Relaxed structures: Fm-3m TiN(100) on Pnma Cs2S(100)

13 cells of TiN(100) on 2 of Cs2S(100), with [05-1] along [001]; the film is strained by −0.8% and −3.5% in the plane and +0.9% along its normal. The learned potential PET-MAD placed the film on the substrate, for up to three pairs of terminations. DFT then relaxed up to 6 Å on each side of the interface, with the rest of the substrate held and the rest of the film rigid, and the same atoms of each slab alone.

The interface (40 Cs, 78 N, 20 S and 78 Ti atoms), relaxed in r2SCAN+rVV10:
216
Lattice="0 10.4148 0 -10.7079 0 0 0 0 48" pbc="T T F"
Cs -9.362 7.256 7.144
Cs -4.008 7.256 7.144
Cs -9.373 1.041 7.48
Cs -4.019 1.041 7.48
S -6.7 9.224 8.55
S -1.347 9.224 8.55
S -9.369 4.094 8.8
S -4.015 4.094 8.8
Cs -6.689 5.867 9.684
Cs -1.335 5.867 9.684
Cs -6.691 1.847 10.495
Cs -1.337 1.847 10.495
Cs -9.366 8.659 11.04
Cs -4.012 8.659 11.04
Cs -9.366 4.43 12.221
Cs -4.012 4.43 12.221
S -9.369 1.16 12.947
S -4.016 1.16 12.947
S -6.692 6.367 13.079
S -1.339 6.367 13.079
Cs -6.692 9.656 13.875
Cs -1.339 9.656 13.875
Cs -6.692 3.384 14.911
Cs -1.339 3.384 14.911
Cs -9.369 7.031 15.35
Cs -4.016 7.031 15.35
Cs -9.369 0.759 16.386
Cs -4.016 0.759 16.386
S -9.369 4.048 17.182
S -4.016 4.048 17.182
S -6.692 9.255 17.314
S -1.339 9.255 17.314
Cs -6.692 5.966 18.11
Cs -1.339 5.966 18.11
Cs -6.692 1.823 19.146
Cs -1.339 1.823 19.146
Cs -9.369 8.592 19.584
Cs -4.016 8.592 19.584
Cs -9.369 4.449 20.621
Cs -4.016 4.449 20.621
S -9.369 1.16 21.416
S -4.016 1.16 21.416
S -6.692 6.367 21.548
S -1.339 6.367 21.548
Cs -6.693 9.634 22.302
Cs -1.337 9.629 22.332
Cs -6.687 3.416 23.344
Cs -1.34 3.418 23.35
Cs -9.343 7.019 24.002
Cs -4.038 7.026 24.011
Cs -9.364 0.575 24.847
Cs -4.018 0.581 24.848
S -6.693 9.214 25.701
S -9.354 3.97 25.821
S -4.03 3.994 25.849
S -1.334 9.261 25.761
Cs -1.334 6.114 26.802
Cs -6.703 6.125 26.881
Cs -6.688 2.066 27.021
Cs -1.345 2.079 27.046
N -7.977 1.35 30.039
N -6.336 3.75 30.035
N -2.209 4.555 30.041
N -4.689 6.159 30.044
N -0.569 6.954 30.032
N -1.39 0.556 30.053
N -3.859 2.147 30.052
N -10.457 2.948 30.058
N -8.802 5.357 30.061
N -7.157 7.751 30.05
N -3.041 8.558 30.063
N -9.626 9.362 30.061
N -5.507 10.167 30.063
Ti -3.45 0.143 30.242
Ti -10.033 0.944 30.248
Ti -8.406 3.358 30.239
Ti -4.269 4.153 30.206
Ti -9.218 7.361 30.238
Ti -5.098 8.166 30.233
Ti -0.981 8.965 30.201
Ti -7.564 9.754 30.218
Ti -5.91 1.746 30.276
Ti -1.808 2.557 30.284
Ti -0.146 4.95 30.25
Ti -6.746 5.751 30.271
Ti -2.635 6.561 30.252
N -3.45 0.148 32.231
N -10.038 0.948 32.231
N -5.92 1.748 32.248
N -8.39 3.352 32.231
N -4.274 4.154 32.217
N -0.156 4.956 32.235
N -6.745 5.756 32.245
N -2.627 6.558 32.232
N -9.216 7.358 32.226
N -5.096 8.158 32.226
N -0.978 8.96 32.212
N -7.569 9.761 32.219
Ti -1.39 0.542 32.263
Ti -7.98 1.348 32.259
Ti -3.862 2.154 32.266
N -1.802 2.55 32.254
Ti -10.448 2.95 32.269
Ti -6.33 3.752 32.262
Ti -2.219 4.557 32.265
Ti -8.805 5.356 32.269
Ti -4.686 6.153 32.261
Ti -0.568 6.961 32.256
Ti -7.156 7.762 32.263
Ti -3.035 8.561 32.266
Ti -9.629 9.359 32.263
Ti -5.511 10.158 32.268
Ti -3.449 0.146 34.331
Ti -10.04 0.948 34.33
Ti -5.922 1.749 34.332
Ti -1.802 2.552 34.334
Ti -8.393 3.352 34.331
Ti -4.273 4.153 34.328
Ti -0.155 4.954 34.331
Ti -6.745 5.755 34.331
Ti -2.626 6.558 34.328
Ti -9.216 7.358 34.328
Ti -5.098 8.159 34.33
Ti -0.978 8.96 34.326
Ti -7.569 9.76 34.328
N -1.39 0.547 34.397
N -7.98 1.348 34.395
N -3.862 2.15 34.398
N -10.451 2.951 34.399
N -6.332 3.752 34.396
N -2.215 4.555 34.397
N -8.804 5.355 34.398
N -4.685 6.156 34.394
N -0.567 6.958 34.393
N -7.157 7.758 34.396
N -3.038 8.559 34.396
N -9.627 9.36 34.394
N -5.509 10.161 34.398
N -3.448 0.147 36.479
Ti -1.39 0.549 36.512
N -10.038 0.948 36.479
Ti -7.979 1.35 36.512
N -5.919 1.749 36.479
Ti -3.861 2.151 36.512
N -1.801 2.55 36.479
Ti -10.45 2.952 36.512
N -8.39 3.351 36.479
Ti -6.332 3.753 36.512
N -4.272 4.152 36.479
Ti -2.214 4.554 36.512
N -0.153 4.953 36.479
Ti -8.803 5.356 36.512
N -6.743 5.755 36.479
Ti -4.685 6.157 36.512
N -2.625 6.556 36.479
Ti -0.566 6.958 36.512
N -9.214 7.357 36.479
Ti -7.156 7.759 36.512
N -5.096 8.158 36.479
Ti -3.037 8.56 36.512
N -0.977 8.959 36.479
Ti -9.627 9.361 36.512
N -7.567 9.76 36.479
Ti -5.508 10.162 36.512
Ti -3.452 0.146 38.602
N -1.391 0.546 38.625
Ti -10.041 0.947 38.602
N -7.98 1.347 38.625
Ti -5.923 1.748 38.602
N -3.862 2.148 38.625
Ti -1.804 2.549 38.602
N -10.451 2.949 38.625
Ti -8.394 3.35 38.602
N -6.333 3.75 38.625
Ti -4.275 4.152 38.602
N -2.214 4.551 38.625
Ti -0.157 4.953 38.602
N -8.804 5.353 38.625
Ti -6.746 5.754 38.602
N -4.686 6.154 38.625
Ti -2.628 6.555 38.602
N -0.567 6.955 38.625
Ti -9.217 7.356 38.602
N -7.157 7.756 38.625
Ti -5.099 8.157 38.602
N -3.038 8.557 38.625
Ti -0.981 8.958 38.602
N -9.628 9.358 38.625
Ti -7.57 9.759 38.602
N -5.509 10.159 38.625
Ti -1.391 0.546 40.627
Ti -7.98 1.348 40.627
Ti -3.861 2.149 40.627
Ti -10.451 2.95 40.627
Ti -6.333 3.751 40.627
Ti -2.214 4.552 40.627
Ti -8.804 5.353 40.627
Ti -4.685 6.154 40.627
Ti -0.567 6.956 40.627
Ti -7.156 7.757 40.627
Ti -3.038 8.558 40.627
Ti -9.627 9.359 40.627
Ti -5.509 10.16 40.627
N -3.449 0.147 40.835
N -10.039 0.948 40.835
N -5.92 1.749 40.835
N -1.802 2.55 40.835
N -8.392 3.352 40.835
N -4.273 4.153 40.835
N -0.155 4.954 40.835
N -6.744 5.755 40.835
N -2.626 6.556 40.835
N -9.215 7.357 40.835
N -5.097 8.159 40.835
N -0.978 8.96 40.835
N -7.568 9.761 40.835

The strained slab of Fm-3m TiN(100) alone (78 N and 78 Ti atoms), relaxed in r2SCAN+rVV10:
156
Lattice="0 10.4148 0 -10.7079 0 0 0 0 24" pbc="T T F"
N -1.389 0.547 6.621
N -7.979 1.349 6.622
N -3.861 2.15 6.622
N -10.45 2.951 6.621
N -6.332 3.752 6.622
N -2.213 4.553 6.621
N -8.803 5.354 6.621
N -4.684 6.156 6.621
N -0.566 6.957 6.621
N -7.155 7.758 6.621
N -3.037 8.559 6.622
N -9.626 9.36 6.621
N -5.508 10.161 6.621
Ti -3.449 0.147 6.814
Ti -10.038 0.948 6.814
Ti -5.92 1.749 6.814
Ti -1.801 2.55 6.814
Ti -8.391 3.352 6.814
Ti -4.272 4.153 6.814
Ti -0.154 4.954 6.814
Ti -6.743 5.755 6.814
Ti -2.625 6.556 6.814
Ti -9.214 7.357 6.814
Ti -5.096 8.158 6.814
Ti -0.978 8.96 6.814
Ti -7.567 9.761 6.814
N -3.449 0.147 8.798
Ti -1.389 0.548 8.842
N -10.038 0.948 8.798
Ti -7.979 1.349 8.842
N -5.92 1.749 8.798
Ti -3.86 2.15 8.842
N -1.801 2.55 8.798
Ti -10.45 2.951 8.842
N -8.391 3.352 8.798
Ti -6.331 3.752 8.842
N -4.272 4.153 8.798
Ti -2.213 4.553 8.842
N -0.154 4.954 8.798
Ti -8.803 5.354 8.842
N -6.743 5.755 8.798
Ti -4.684 6.156 8.842
N -2.625 6.556 8.798
Ti -0.566 6.957 8.842
N -9.214 7.357 8.798
Ti -7.155 7.758 8.842
N -5.096 8.158 8.798
Ti -3.037 8.559 8.842
N -0.978 8.96 8.798
Ti -9.626 9.36 8.842
N -7.567 9.761 8.798
Ti -5.508 10.161 8.842
Ti -3.448 0.147 10.894
Ti -10.038 0.948 10.894
Ti -5.919 1.749 10.895
Ti -1.801 2.55 10.894
Ti -8.39 3.352 10.895
Ti -4.272 4.153 10.894
Ti -0.153 4.954 10.895
Ti -6.743 5.755 10.894
Ti -2.624 6.556 10.894
Ti -9.214 7.357 10.894
Ti -5.095 8.158 10.894
Ti -0.977 8.96 10.894
Ti -7.567 9.761 10.894
N -1.389 0.548 10.971
N -7.978 1.349 10.971
N -3.86 2.15 10.971
N -10.449 2.951 10.971
N -6.331 3.752 10.971
N -2.212 4.553 10.971
N -8.802 5.354 10.971
N -4.684 6.155 10.971
N -0.565 6.957 10.971
N -7.154 7.758 10.971
N -3.036 8.559 10.971
N -9.626 9.36 10.971
N -5.507 10.161 10.971
N -3.448 0.146 13.052
Ti -1.389 0.549 13.085
N -10.037 0.948 13.052
Ti -7.979 1.35 13.085
N -5.919 1.749 13.052
Ti -3.86 2.151 13.085
N -1.8 2.55 13.052
Ti -10.45 2.952 13.085
N -8.39 3.351 13.052
Ti -6.332 3.753 13.085
N -4.271 4.152 13.052
Ti -2.213 4.554 13.085
N -0.153 4.953 13.052
Ti -8.803 5.355 13.085
N -6.742 5.755 13.052
Ti -4.684 6.157 13.085
N -2.624 6.556 13.052
Ti -0.566 6.958 13.085
N -9.213 7.357 13.052
Ti -7.155 7.759 13.085
N -5.095 8.158 13.052
Ti -3.037 8.56 13.085
N -0.977 8.959 13.052
Ti -9.626 9.361 13.085
N -7.566 9.76 13.052
Ti -5.508 10.162 13.085
Ti -3.451 0.146 15.175
N -1.39 0.546 15.197
Ti -10.041 0.947 15.175
N -7.98 1.347 15.197
Ti -5.922 1.748 15.175
N -3.861 2.148 15.197
Ti -1.804 2.549 15.175
N -10.451 2.949 15.197
Ti -8.393 3.35 15.175
N -6.332 3.75 15.197
Ti -4.275 4.151 15.175
N -2.214 4.551 15.197
Ti -0.156 4.953 15.175
N -8.803 5.353 15.197
Ti -6.746 5.754 15.175
N -4.685 6.154 15.197
Ti -2.627 6.555 15.175
N -0.566 6.955 15.197
Ti -9.217 7.356 15.175
N -7.156 7.756 15.197
Ti -5.098 8.157 15.175
N -3.038 8.557 15.197
Ti -0.98 8.958 15.175
N -9.627 9.358 15.197
Ti -7.569 9.759 15.175
N -5.508 10.159 15.197
Ti -1.39 0.546 17.199
Ti -7.979 1.348 17.199
Ti -3.861 2.149 17.199
Ti -10.45 2.95 17.199
Ti -6.332 3.751 17.199
Ti -2.214 4.552 17.199
Ti -8.803 5.353 17.199
Ti -4.685 6.154 17.199
Ti -0.566 6.956 17.199
Ti -7.156 7.757 17.199
Ti -3.037 8.558 17.199
Ti -9.627 9.359 17.199
Ti -5.508 10.16 17.199
N -3.449 0.147 17.408
N -10.038 0.948 17.408
N -5.92 1.749 17.408
N -1.801 2.55 17.408
N -8.391 3.352 17.408
N -4.272 4.153 17.408
N -0.154 4.954 17.408
N -6.744 5.755 17.408
N -2.625 6.556 17.408
N -9.215 7.357 17.408
N -5.096 8.158 17.408
N -0.978 8.96 17.408
N -7.567 9.761 17.408

The interface (40 Cs, 78 N, 20 S and 78 Ti atoms), relaxed in r2SCAN+rVV10:
216
Lattice="0 10.4148 0 -10.7079 0 0 0 0 48" pbc="T T F"
Cs -6.689 3.322 6.658
Cs -1.335 3.322 6.658
Cs -9.367 0.136 7.525
Cs -4.013 0.136 7.525
S -9.371 3.793 8.533
S -4.017 3.793 8.533
S -6.695 9.387 9.009
S -1.341 9.387 9.009
Cs -6.687 6.098 9.454
Cs -1.333 6.098 9.454
Cs -6.69 1.869 10.649
Cs -1.336 1.869 10.649
Cs -9.368 8.602 11.175
Cs -4.014 8.602 11.175
Cs -9.364 4.422 12.028
Cs -4.01 4.422 12.028
S -9.369 1.16 12.911
S -4.016 1.16 12.911
S -6.692 6.367 13.043
S -1.339 6.367 13.043
Cs -6.692 9.656 13.838
Cs -1.339 9.656 13.838
Cs -6.692 3.384 14.875
Cs -1.339 3.384 14.875
Cs -9.369 7.031 15.313
Cs -4.016 7.031 15.313
Cs -9.369 0.759 16.35
Cs -4.016 0.759 16.35
S -9.369 4.048 17.145
S -4.016 4.048 17.145
S -6.692 9.255 17.277
S -1.339 9.255 17.277
Cs -6.692 5.966 18.073
Cs -1.339 5.966 18.073
Cs -6.692 1.823 19.109
Cs -1.339 1.823 19.109
Cs -9.369 8.592 19.548
Cs -4.016 8.592 19.548
Cs -9.369 4.449 20.584
Cs -4.016 4.449 20.584
S -9.369 1.16 21.38
S -4.016 1.16 21.38
S -6.692 6.367 21.512
S -1.339 6.367 21.512
Cs -6.696 9.679 22.415
Cs -1.336 9.687 22.412
Cs -1.336 3.44 23.361
Cs -6.693 3.453 23.36
Cs -9.373 7.037 23.697
Cs -4.008 7.06 23.669
Cs -9.366 0.893 25.204
Cs -4.041 0.893 25.215
S -4.003 4.276 25.578
S -9.38 4.269 25.652
S -1.358 9.073 25.847
S -6.711 8.96 25.86
Cs -1.363 5.069 27.245
Cs -6.679 5.168 27.168
Cs -4.006 7.904 27.349
Cs -9.407 7.938 27.385
N -6.46 0.256 30.545
N -2.341 1.056 30.534
N -8.928 1.856 30.532
N -4.812 2.657 30.533
N -0.695 3.461 30.517
N -7.28 4.262 30.517
N -3.162 5.062 30.526
N -9.754 5.867 30.517
N -5.635 6.662 30.508
N -1.518 7.461 30.524
N -8.11 8.265 30.531
N -3.989 9.065 30.517
N -10.573 9.866 30.528
Ti -4.402 0.656 30.715
Ti -0.281 1.456 30.706
Ti -6.87 2.255 30.716
Ti -2.756 3.054 30.718
Ti -9.341 3.858 30.701
Ti -5.215 4.657 30.725
Ti -1.103 5.462 30.741
Ti -7.695 6.264 30.732
Ti -3.574 7.06 30.74
Ti -10.174 7.867 30.746
Ti -6.057 8.671 30.71
Ti -1.922 9.471 30.701
Ti -8.515 10.274 30.723
Ti -6.457 0.254 32.747
N -4.399 0.655 32.703
Ti -2.339 1.054 32.742
N -0.281 1.456 32.699
Ti -8.933 1.858 32.743
N -6.872 2.257 32.705
Ti -4.812 2.657 32.747
N -2.752 3.057 32.707
Ti -0.692 3.457 32.74
N -9.342 3.859 32.699
Ti -7.284 4.259 32.74
N -5.223 4.66 32.711
Ti -3.163 5.06 32.746
N -1.105 5.462 32.721
Ti -9.753 5.859 32.744
N -7.695 6.263 32.714
Ti -5.636 6.665 32.74
N -3.576 7.064 32.719
Ti -1.519 7.467 32.746
N -10.166 7.866 32.724
Ti -8.106 8.267 32.744
N -6.047 8.667 32.704
Ti -3.987 9.068 32.737
N -1.929 9.468 32.7
Ti -10.579 9.87 32.744
N -8.519 10.27 32.709
Ti -4.401 0.654 34.807
Ti -0.281 1.456 34.805
Ti -6.871 2.257 34.807
Ti -2.753 3.057 34.808
Ti -9.341 3.859 34.806
Ti -5.224 4.66 34.808
Ti -1.105 5.461 34.81
Ti -7.694 6.263 34.808
Ti -3.577 7.064 34.809
Ti -10.165 7.865 34.811
Ti -6.047 8.666 34.807
Ti -1.929 9.468 34.806
Ti -8.517 10.269 34.809
N -6.459 0.255 34.876
N -2.34 1.055 34.874
N -8.93 1.857 34.874
N -4.812 2.657 34.876
N -0.693 3.458 34.874
N -7.283 4.26 34.874
N -3.164 5.06 34.877
N -9.753 5.862 34.876
N -5.635 6.663 34.874
N -1.517 7.465 34.877
N -8.106 8.266 34.877
N -3.988 9.067 34.874
N -10.578 9.869 34.875
Ti -6.459 0.255 36.991
N -4.399 0.654 36.958
Ti -2.34 1.056 36.991
N -0.28 1.455 36.958
Ti -8.93 1.857 36.991
N -6.87 2.256 36.958
Ti -4.811 2.658 36.991
N -2.751 3.057 36.958
Ti -0.693 3.459 36.991
N -9.341 3.858 36.958
Ti -7.282 4.261 36.991
N -5.222 4.66 36.958
Ti -3.164 5.062 36.991
N -1.104 5.461 36.958
Ti -9.754 5.863 36.991
N -7.693 6.262 36.958
Ti -5.635 6.664 36.991
N -3.575 7.063 36.958
Ti -1.517 7.465 36.991
N -10.165 7.864 36.958
Ti -8.106 8.266 36.991
N -6.046 8.665 36.958
Ti -3.988 9.067 36.991
N -1.928 9.466 36.958
Ti -10.577 9.869 36.991
N -8.517 10.268 36.958
N -6.46 0.252 39.104
Ti -4.402 0.653 39.081
N -2.341 1.053 39.104
Ti -0.284 1.454 39.081
N -8.931 1.854 39.104
Ti -6.873 2.255 39.081
N -4.812 2.656 39.104
Ti -2.755 3.057 39.081
N -0.694 3.457 39.104
Ti -9.344 3.858 39.081
N -7.283 4.258 39.104
Ti -5.226 4.659 39.081
N -3.165 5.059 39.104
Ti -1.107 5.46 39.081
N -9.754 5.86 39.104
Ti -7.697 6.261 39.081
N -5.636 6.661 39.104
Ti -3.578 7.062 39.081
N -1.518 7.462 39.104
Ti -10.168 7.863 39.081
N -8.107 8.263 39.104
Ti -6.05 8.665 39.081
N -3.989 9.065 39.104
Ti -1.931 9.466 39.081
N -10.578 9.866 39.104
Ti -8.521 10.267 39.081
Ti -6.459 0.253 41.105
Ti -2.341 1.054 41.105
Ti -8.93 1.855 41.105
Ti -4.812 2.656 41.105
Ti -0.694 3.457 41.105
Ti -7.283 4.258 41.105
Ti -3.165 5.06 41.105
Ti -9.754 5.861 41.105
Ti -5.636 6.662 41.105
Ti -1.517 7.463 41.105
Ti -8.107 8.264 41.105
Ti -3.988 9.065 41.105
Ti -10.578 9.866 41.105
N -4.4 0.654 41.314
N -0.281 1.456 41.314
N -6.871 2.257 41.314
N -2.752 3.058 41.314
N -9.342 3.859 41.314
N -5.223 4.66 41.314
N -1.105 5.461 41.314
N -7.695 6.262 41.314
N -3.576 7.064 41.314
N -10.166 7.865 41.314
N -6.047 8.666 41.314
N -1.929 9.467 41.314
N -8.518 10.268 41.314
